Relaxed surfaces of Sc4Rh3Cu (P4/mmm)

Miller indices refer to the conventional cell with roughly a = 3.2 Å, c = 13.2 Å. A slab's termination, or an adsorbate's site, needn't be the most stable one. Unless it was free, the lattice is the bulk crystal's, which may come from another functional.

A (110) slab with H added as an adsorbate (Cu8HRh24Sc32), relaxed in RPBE with the first 32 atoms held:
65
Lattice="9.1465 0 0 0 13.3729 0 0 0 21.7599" pbc="T T F"
Sc 0 1.631 6.14
Sc 4.573 1.631 6.14
Sc 0 11.742 6.14
Sc 4.573 11.742 6.14
Sc 0 4.863 6.171
Sc 4.573 4.863 6.171
Sc 0 8.51 6.171
Sc 4.573 8.51 6.171
Rh 2.287 0 6.338
Rh 6.86 0 6.338
Rh 2.287 3.328 6.369
Rh 6.86 3.328 6.369
Cu 2.287 6.686 6.448
Cu 6.86 6.686 6.448
Rh 2.287 10.045 6.369
Rh 6.86 10.045 6.369
Cu 0 6.686 8.244
Cu 4.573 6.686 8.244
Rh 0 0 8.445
Rh 4.573 0 8.445
Sc 2.287 1.631 8.469
Sc 6.86 1.631 8.469
Rh 0 3.304 8.46
Rh 4.573 3.304 8.46
Sc 2.287 4.912 8.498
Sc 6.86 4.912 8.498
Sc 2.287 8.461 8.498
Sc 6.86 8.461 8.498
Rh 0 10.069 8.46
Rh 4.573 10.069 8.46
Sc 2.287 11.742 8.469
Sc 6.86 11.742 8.469
Sc 9.14 4.927 10.749
Rh 2.281 0.003 10.814
Sc 4.568 1.638 10.784
Sc 9.136 1.622 10.774
Rh 2.265 3.305 10.803
Rh 6.877 3.302 10.806
Sc 4.572 4.913 10.757
Sc 4.568 8.458 10.76
Sc 9.144 8.465 10.755
Rh 2.284 10.068 10.796
Rh 6.854 10.069 10.795
Sc 4.566 11.738 10.785
Sc 9.144 11.73 10.784
Rh 6.849 13.367 10.81
Cu 2.286 6.689 11.024
Cu 6.854 6.692 11.008
Cu 4.554 6.679 12.809
Cu 9.137 6.717 12.794
Rh 4.553 0.011 12.917
Rh 4.549 3.325 12.873
Rh 9.023 3.309 12.905
Rh 9.137 10.047 12.888
Rh 4.564 10.052 12.887
Rh 9.13 13.351 12.897
Sc 6.845 1.637 13.125
Sc 2.261 1.651 13.121
Sc 2.279 4.848 13.088
Sc 6.846 4.869 13.1
Sc 2.283 8.514 13.093
Sc 6.849 8.512 13.086
Sc 2.284 11.739 13.117
Sc 6.843 11.728 13.111
H 1.073 3.323 14.157

A (110) slab with H added as an adsorbate (Cu8HRh24Sc32), relaxed in RPBE with the first 32 atoms held:
65
Lattice="9.1465 0 0 0 13.3729 0 0 0 21.7599" pbc="T T F"
Sc 0 1.631 6.14
Sc 4.573 1.631 6.14
Sc 0 11.742 6.14
Sc 4.573 11.742 6.14
Sc 0 4.863 6.171
Sc 4.573 4.863 6.171
Sc 0 8.51 6.171
Sc 4.573 8.51 6.171
Rh 2.287 0 6.338
Rh 6.86 0 6.338
Rh 2.287 3.328 6.369
Rh 6.86 3.328 6.369
Cu 2.287 6.686 6.448
Cu 6.86 6.686 6.448
Rh 2.287 10.045 6.369
Rh 6.86 10.045 6.369
Cu 0 6.686 8.244
Cu 4.573 6.686 8.244
Rh 0 0 8.445
Rh 4.573 0 8.445
Sc 2.287 1.631 8.469
Sc 6.86 1.631 8.469
Rh 0 3.304 8.46
Rh 4.573 3.304 8.46
Sc 2.287 4.912 8.498
Sc 6.86 4.912 8.498
Sc 2.287 8.461 8.498
Sc 6.86 8.461 8.498
Rh 0 10.069 8.46
Rh 4.573 10.069 8.46
Sc 2.287 11.742 8.469
Sc 6.86 11.742 8.469
Sc 0 4.931 10.736
Sc 0 1.631 10.785
Sc 4.573 1.639 10.781
Rh 2.273 3.309 10.806
Rh 6.874 3.309 10.806
Sc 4.573 4.917 10.762
Sc 0 8.462 10.757
Sc 4.573 8.461 10.766
Rh 2.286 10.069 10.8
Rh 6.861 10.069 10.8
Sc 0 11.725 10.764
Sc 4.573 11.735 10.788
Rh 2.278 13.367 10.819
Rh 6.868 13.367 10.819
Cu 2.286 6.691 11.02
Cu 6.861 6.691 11.02
Cu 0 6.681 12.792
Cu 4.573 6.683 12.81
Rh 0 3.243 12.933
Rh 4.573 3.334 12.882
Rh 0 10.091 12.882
Rh 4.573 10.055 12.888
Rh 4.573 13.367 12.911
Rh 0 0.058 12.974
Sc 2.323 1.636 13.135
Sc 6.823 1.636 13.135
Sc 2.255 4.849 13.084
Sc 6.892 4.849 13.084
Sc 2.275 8.524 13.087
Sc 6.872 8.524 13.087
Sc 2.267 11.751 13.123
Sc 6.879 11.751 13.123
H 0 1.638 13.924

A (110) slab with H added as an adsorbate (Cu8HRh24Sc32), relaxed in RPBE with the first 32 atoms held:
65
Lattice="9.1465 0 0 0 13.3729 0 0 0 21.7599" pbc="T T F"
Sc 0 1.631 6.14
Sc 4.573 1.631 6.14
Sc 0 11.742 6.14
Sc 4.573 11.742 6.14
Sc 0 4.863 6.171
Sc 4.573 4.863 6.171
Sc 0 8.51 6.171
Sc 4.573 8.51 6.171
Rh 2.287 0 6.338
Rh 6.86 0 6.338
Rh 2.287 3.328 6.369
Rh 6.86 3.328 6.369
Cu 2.287 6.686 6.448
Cu 6.86 6.686 6.448
Rh 2.287 10.045 6.369
Rh 6.86 10.045 6.369
Cu 0 6.686 8.244
Cu 4.573 6.686 8.244
Rh 0 0 8.445
Rh 4.573 0 8.445
Sc 2.287 1.631 8.469
Sc 6.86 1.631 8.469
Rh 0 3.304 8.46
Rh 4.573 3.304 8.46
Sc 2.287 4.912 8.498
Sc 6.86 4.912 8.498
Sc 2.287 8.461 8.498
Sc 6.86 8.461 8.498
Rh 0 10.069 8.46
Rh 4.573 10.069 8.46
Sc 2.287 11.742 8.469
Sc 6.86 11.742 8.469
Sc 0 1.583 10.736
Rh 2.29 -0.001 10.813
Rh 6.856 -0.001 10.813
Sc 4.573 1.65 10.795
Rh 2.245 3.295 10.807
Rh 6.902 3.295 10.807
Sc 0 4.933 10.752
Sc 4.573 4.907 10.775
Sc 0 8.47 10.751
Sc 4.573 8.455 10.762
Rh 2.292 10.072 10.797
Rh 6.854 10.072 10.797
Sc 0 11.719 10.787
Sc 4.573 11.746 10.785
Cu 2.29 6.686 11.036
Cu 6.857 6.686 11.036
Cu 4.573 6.653 12.821
Cu 0 6.772 12.784
Rh 4.573 0.028 12.915
Rh 0 3.364 12.932
Rh 4.573 3.353 12.879
Rh 0 10.041 12.891
Rh 4.573 10.074 12.886
Rh 0 13.361 12.896
Sc 2.248 1.658 13.111
Sc 6.898 1.658 13.111
Sc 2.245 4.872 13.129
Sc 6.901 4.872 13.129
Sc 2.307 8.528 13.09
Sc 6.84 8.528 13.09
Sc 2.294 11.745 13.117
Sc 6.853 11.745 13.117
H 0 4.026 14.455

A (110) slab with OH added as an adsorbate (Cu8HORh24Sc32), relaxed in RPBE with the first 32 atoms held:
66
Lattice="9.1465 0 0 0 13.3729 0 0 0 21.7599" pbc="T T F"
Sc 0 1.631 6.14
Sc 4.573 1.631 6.14
Sc 0 11.742 6.14
Sc 4.573 11.742 6.14
Sc 0 4.863 6.171
Sc 4.573 4.863 6.171
Sc 0 8.51 6.171
Sc 4.573 8.51 6.171
Rh 2.287 0 6.338
Rh 6.86 0 6.338
Rh 2.287 3.328 6.369
Rh 6.86 3.328 6.369
Cu 2.287 6.686 6.448
Cu 6.86 6.686 6.448
Rh 2.287 10.045 6.369
Rh 6.86 10.045 6.369
Cu 0 6.686 8.244
Cu 4.573 6.686 8.244
Rh 0 0 8.445
Rh 4.573 0 8.445
Sc 2.287 1.631 8.469
Sc 6.86 1.631 8.469
Rh 0 3.304 8.46
Rh 4.573 3.304 8.46
Sc 2.287 4.912 8.498
Sc 6.86 4.912 8.498
Sc 2.287 8.461 8.498
Sc 6.86 8.461 8.498
Rh 0 10.069 8.46
Rh 4.573 10.069 8.46
Sc 2.287 11.742 8.469
Sc 6.86 11.742 8.469
Rh 2.287 0 10.825
Rh 6.859 0 10.812
Sc 0.006 1.637 10.789
Sc 4.567 1.637 10.788
Rh 2.287 3.308 10.789
Rh 6.859 3.291 10.794
Sc 0.031 4.902 10.761
Sc 4.543 4.903 10.761
Sc 0.031 8.471 10.761
Sc 4.543 8.47 10.761
Rh 2.287 10.065 10.789
Rh 6.859 10.082 10.794
Sc 0.006 11.736 10.789
Sc 4.567 11.736 10.788
Cu 2.285 6.686 11.012
Cu 6.86 6.686 10.979
Cu 4.699 6.686 12.749
Cu 9.033 6.686 12.736
Rh 4.577 0 12.912
Rh 9.143 0 12.913
Rh 0.009 3.332 12.889
Rh 4.559 3.341 12.893
Rh 0.009 10.041 12.889
Rh 4.559 10.032 12.893
Sc 6.859 1.631 13.109
Sc 2.288 1.679 13.109
Sc 6.863 4.839 13.055
Sc 6.863 8.534 13.055
Sc 2.288 11.694 13.109
Sc 6.859 11.741 13.109
Sc 2.29 5.004 13.261
Sc 2.29 8.368 13.261
O 2.37 6.686 14.575
H 2.975 6.686 15.337

A (110) slab with OH added as an adsorbate (Cu8HORh24Sc32), relaxed in RPBE with the first 32 atoms held:
66
Lattice="9.1465 0 0 0 13.3729 0 0 0 21.7599" pbc="T T F"
Sc 0 1.631 6.14
Sc 4.573 1.631 6.14
Sc 0 11.742 6.14
Sc 4.573 11.742 6.14
Sc 0 4.863 6.171
Sc 4.573 4.863 6.171
Sc 0 8.51 6.171
Sc 4.573 8.51 6.171
Rh 2.287 0 6.338
Rh 6.86 0 6.338
Rh 2.287 3.328 6.369
Rh 6.86 3.328 6.369
Cu 2.287 6.686 6.448
Cu 6.86 6.686 6.448
Rh 2.287 10.045 6.369
Rh 6.86 10.045 6.369
Cu 0 6.686 8.244
Cu 4.573 6.686 8.244
Rh 0 0 8.445
Rh 4.573 0 8.445
Sc 2.287 1.631 8.469
Sc 6.86 1.631 8.469
Rh 0 3.304 8.46
Rh 4.573 3.304 8.46
Sc 2.287 4.912 8.498
Sc 6.86 4.912 8.498
Sc 2.287 8.461 8.498
Sc 6.86 8.461 8.498
Rh 0 10.069 8.46
Rh 4.573 10.069 8.46
Sc 2.287 11.742 8.469
Sc 6.86 11.742 8.469
Sc 4.567 4.928 10.745
Rh 2.281 0.003 10.811
Sc 4.557 1.63 10.776
Sc 9.146 1.625 10.786
Rh 2.268 3.315 10.838
Rh 6.867 3.3 10.769
Sc 0.003 4.928 10.758
Sc 0.003 8.463 10.754
Sc 4.565 8.459 10.759
Rh 2.283 10.068 10.796
Rh 6.855 10.068 10.791
Sc -0.001 11.731 10.784
Sc 4.563 11.734 10.785
Rh 6.849 13.358 10.807
Cu 2.284 6.681 11.029
Cu 6.859 6.711 10.979
Rh 4.644 3.337 12.824
Cu 0.01 6.717 12.806
Cu 4.542 6.691 12.815
Rh 4.544 0.006 12.919
Rh 8.912 3.32 12.879
Rh 4.569 10.047 12.887
Rh 9.134 10.039 12.888
Rh 9.142 13.351 12.901
Sc 6.831 1.626 13.102
Sc 2.308 4.855 13.145
Sc 6.832 4.893 13.078
Sc 2.285 8.509 13.096
Sc 6.853 8.509 13.082
Sc 2.282 11.739 13.115
Sc 6.843 11.719 13.108
Sc 2.274 1.645 13.185
O 1.571 3.299 14.417
H 1.274 3.291 15.34

A (001) slab with O added as an adsorbate (Cu4ORh12Sc16), relaxed in r2SCAN with the first 16 atoms held:
33
Lattice="6.3688 0 0 0 6.3688 0 0 0 26.3773" pbc="T T F"
Cu 1.592 1.592 6.229
Cu 4.777 1.592 6.229
Cu 1.592 4.777 6.229
Cu 4.777 4.777 6.229
Sc 0 0 7.866
Sc 3.184 0 7.866
Sc 0 3.184 7.866
Sc 3.184 3.184 7.866
Rh 1.592 1.592 9.508
Rh 4.777 1.592 9.508
Rh 1.592 4.777 9.508
Rh 4.777 4.777 9.508
Sc 0 0 11.15
Sc 3.184 0 11.15
Sc 0 3.184 11.15
Sc 3.184 3.184 11.15
Rh 1.592 1.592 12.811
Rh 4.777 1.592 12.801
Rh 1.592 4.777 12.801
Rh 4.777 4.777 12.786
Sc 3.197 3.197 14.419
Sc 6.356 3.197 14.419
Sc 3.197 6.356 14.419
Sc 6.356 6.356 14.419
Rh 1.592 1.592 15.876
Rh 4.777 1.592 16.205
Rh 1.592 4.777 16.205
Rh 4.777 4.777 16.202
Sc 0.061 0.061 17.65
Sc 3.123 0.061 17.65
Sc 0.061 3.123 17.65
Sc 3.123 3.123 17.65
O 1.592 1.592 18.171

A (001) slab with O added as an adsorbate (Cu4ORh12Sc16), relaxed in r2SCAN with the first 16 atoms held:
33
Lattice="6.3688 0 0 0 6.3688 0 0 0 26.3773" pbc="T T F"
Cu 1.592 1.592 6.229
Cu 4.777 1.592 6.229
Cu 1.592 4.777 6.229
Cu 4.777 4.777 6.229
Sc 0 0 7.866
Sc 3.184 0 7.866
Sc 0 3.184 7.866
Sc 3.184 3.184 7.866
Rh 1.592 1.592 9.508
Rh 4.777 1.592 9.508
Rh 1.592 4.777 9.508
Rh 4.777 4.777 9.508
Sc 0 0 11.15
Sc 3.184 0 11.15
Sc 0 3.184 11.15
Sc 3.184 3.184 11.15
Rh 1.579 1.579 12.767
Rh 4.786 1.578 12.797
Rh 1.578 4.786 12.797
Rh 4.791 4.791 12.78
Sc 3.209 3.209 14.343
Sc 6.361 3.177 14.423
Sc 3.177 6.361 14.423
Sc 6.361 6.361 14.497
Rh 1.701 1.701 15.852
Rh 4.725 4.725 16.054
Rh 4.743 1.511 16.186
Rh 1.511 4.743 16.186
Sc 3.336 3.336 17.521
Sc 2.636 0.234 17.73
Sc 0.234 2.636 17.73
Sc 6.047 6.047 17.824
O 0.955 0.955 18.692

A (104) slab with O added as an adsorbate (Cu8ORh24Sc32), relaxed in r2SCAN with the first 32 atoms held:
65
Lattice="6.3688 0 0 0 18.3153 0 0 0 21.8178" pbc="T T F"
Sc 0 3.466 6.08
Sc 3.184 3.466 6.08
Sc 0 8.41 6.145
Sc 3.184 8.41 6.145
Sc 0 12.878 6.234
Sc 3.184 12.878 6.234
Cu 1.592 5.896 6.295
Cu 4.777 5.896 6.295
Sc 0 17.37 6.285
Sc 3.184 17.37 6.285
Rh 1.592 10.567 6.394
Rh 4.777 10.567 6.394
Rh 1.592 1.374 6.525
Rh 4.777 1.374 6.525
Rh 1.592 15.151 6.497
Rh 4.777 15.151 6.497
Cu 1.592 3.687 8.31
Cu 4.777 3.687 8.31
Sc 0 5.975 8.424
Sc 3.184 5.975 8.424
Rh 1.592 8.208 8.366
Rh 4.777 8.208 8.366
Sc 0 10.556 8.506
Sc 3.184 10.556 8.506
Rh 1.592 12.83 8.509
Rh 4.777 12.83 8.509
Sc 0 1.327 8.611
Sc 3.184 1.327 8.611
Sc 0 15.102 8.606
Sc 3.184 15.102 8.606
Rh 1.592 17.39 8.609
Rh 4.777 17.39 8.609
Sc 3.187 3.697 10.729
Sc 6.367 3.697 10.729
Rh 1.592 5.959 10.709
Rh 4.777 5.969 10.699
Sc 0.001 8.246 10.701
Sc 3.183 8.246 10.701
Rh 1.592 10.516 10.803
Rh 4.777 10.514 10.803
Sc 0 12.78 10.804
Sc 3.185 12.78 10.804
Cu 1.592 1.299 10.933
Rh 1.592 15.115 10.943
Sc 3.191 17.361 10.897
Sc 6.362 17.361 10.897
Cu 4.777 1.346 10.996
Rh 4.777 15.118 10.951
Rh 4.777 3.676 12.757
Rh 1.592 3.879 12.811
Rh 1.592 8.225 12.821
Rh 4.777 8.227 12.819
Rh 1.592 12.754 12.924
Rh 4.777 12.753 12.925
Sc 0.004 6.016 13.026
Sc 3.18 6.016 13.026
Cu 1.592 17.298 12.995
Cu 4.777 17.364 13.028
Sc 0 10.468 13.095
Sc 3.184 10.468 13.095
Sc 3.185 14.898 13.178
Sc 6.368 14.898 13.178
Sc 0.023 1.471 13.288
Sc 3.161 1.471 13.288
O 1.592 2.21 14.137
